Relaxed structures: P-3m1 SrMg2As2(0001) on I-42d CuPN2(100)

2 cells of SrMg2As2(0001) on 1 of CuPN2(100), with [11-20] along [010]; the film is strained by +1.1% and +0.6% in the plane and −0.4% along its normal. The learned potential PET-MAD placed the film on the substrate, for up to three pairs of terminations. DFT then relaxed up to 6 Å on each side of the interface, with the rest of the substrate held and the rest of the film rigid, and the same atoms of each slab alone.

The interface (12 As, 16 Cu, 12 Mg, 32 N, 16 P and 6 Sr atoms), relaxed in r2SCAN+rVV10:
94
Lattice="4.45 0 0 0 7.6672 0 0 0 51.84" pbc="T T F"
P 0.564 3.765 6.624
N 3.849 2.812 7.248
Cu 3.818 0.855 7.257
N 1.563 0.782 7.645
N 0.882 5.031 7.662
Cu 2.503 3.93 7.98
N 3.415 6.768 8.155
Cu 0.781 2.259 8.609
P 0.062 5.788 8.844
P 2.212 7.639 8.869
N 1.161 6.663 9.723
N 3.718 4.751 9.883
N 2.987 0.949 9.994
N 1.139 2.889 10.371
Cu 0.006 0.046 11.036
P 2.256 1.918 11.05
P 4.449 3.833 11.028
Cu 2.282 5.669 11.054
N 3.347 2.889 11.828
N 1.489 0.958 12.164
N 0.736 4.792 12.164
N 3.337 6.709 12.541
P 2.225 0 13.277
Cu 0 1.917 13.277
Cu 2.225 3.834 13.277
P 0 5.75 13.277
N 1.113 6.709 14.013
N 2.961 0.958 14.389
N 3.714 4.792 14.389
N 1.113 2.875 14.766
Cu 0 0 15.502
P 2.225 1.917 15.502
P 0 3.834 15.502
Cu 2.225 5.75 15.502
N 3.337 2.875 16.238
N 1.489 0.958 16.614
N 0.736 4.792 16.614
N 3.337 6.709 16.991
P 2.225 0 17.727
Cu 0 1.917 17.727
Cu 2.225 3.834 17.727
P 0 5.75 17.727
N 1.113 6.709 18.463
N 2.961 0.958 18.839
N 3.714 4.792 18.839
N 1.115 2.888 19.203
Cu 0.035 0.041 19.921
P 2.227 1.933 19.941
Cu 2.156 5.698 19.916
P 0.008 3.842 19.963
N 3.337 2.88 20.703
N 1.475 1.014 21.067
N 0.75 4.746 21.116
N 3.309 6.698 21.266
P 4.38 5.764 22.142
P 2.199 7.595 22.06
Cu 4.331 2.044 22.263
Cu 2.279 3.803 22.565
N 1.044 6.764 22.819
N 3.021 0.668 23.3
N 3.651 5.01 23.33
N 1.079 2.583 23.682
P 2.505 2.032 24.056
Cu 2.42 5.674 24.612
Mg 0.046 7.516 24.553
Mg 0.238 4.059 24.82
As 3.318 2.125 26.106
As 1.041 6.026 26.377
Sr 1.076 0.883 28.047
Sr 3.231 4.786 28.033
As 1.03 3.464 29.954
As 3.272 7.322 29.97
Mg 3.263 2.202 30.766
Mg 1.038 6.036 30.766
Mg 1.038 3.478 32.663
Mg 3.263 7.311 32.663
As 3.263 2.202 33.466
As 1.038 6.035 33.466
Sr 1.038 0.924 35.396
Sr 3.263 4.758 35.396
As 1.038 3.477 37.326
As 3.263 7.311 37.326
Mg 3.263 2.202 38.127
Mg 1.038 6.036 38.127
Mg 1.038 3.478 40.025
Mg 3.263 7.311 40.025
As 3.263 2.202 40.828
As 1.038 6.035 40.828
Sr 1.04 0.923 42.735
Sr 3.265 4.757 42.735
As 1.035 3.479 44.74
As 3.26 7.313 44.74
Mg 3.26 2.203 45.303
Mg 1.035 6.037 45.303

The strained slab of P-3m1 SrMg2As2(0001) alone (12 As, 12 Mg and 6 Sr atoms), relaxed in r2SCAN+rVV10:
30
Lattice="4.45 0 0 0 7.6672 0 0 0 33.6" pbc="T T F"
Mg 1.027 3.504 6.894
Mg 3.25 7.337 6.892
As 3.254 2.228 7.464
As 1.027 6.06 7.466
Sr 1.031 0.948 9.461
Sr 3.259 4.783 9.462
As 1.036 3.506 11.366
As 3.258 7.341 11.366
Mg 3.26 2.233 12.17
Mg 1.035 6.066 12.17
Mg 1.035 3.508 14.068
Mg 3.26 7.342 14.068
As 3.26 2.232 14.871
As 1.035 6.066 14.871
Sr 1.035 0.955 16.801
Sr 3.26 4.788 16.801
As 1.035 3.508 18.73
As 3.26 7.342 18.73
Mg 3.26 2.233 19.532
Mg 1.035 6.066 19.532
Mg 1.035 3.508 21.429
Mg 3.26 7.342 21.429
As 3.26 2.232 22.232
As 1.035 6.066 22.232
Sr 1.037 0.954 24.139
Sr 3.262 4.788 24.139
As 1.032 3.51 26.144
As 3.257 7.343 26.144
Mg 3.256 2.234 26.708
Mg 1.032 6.068 26.708
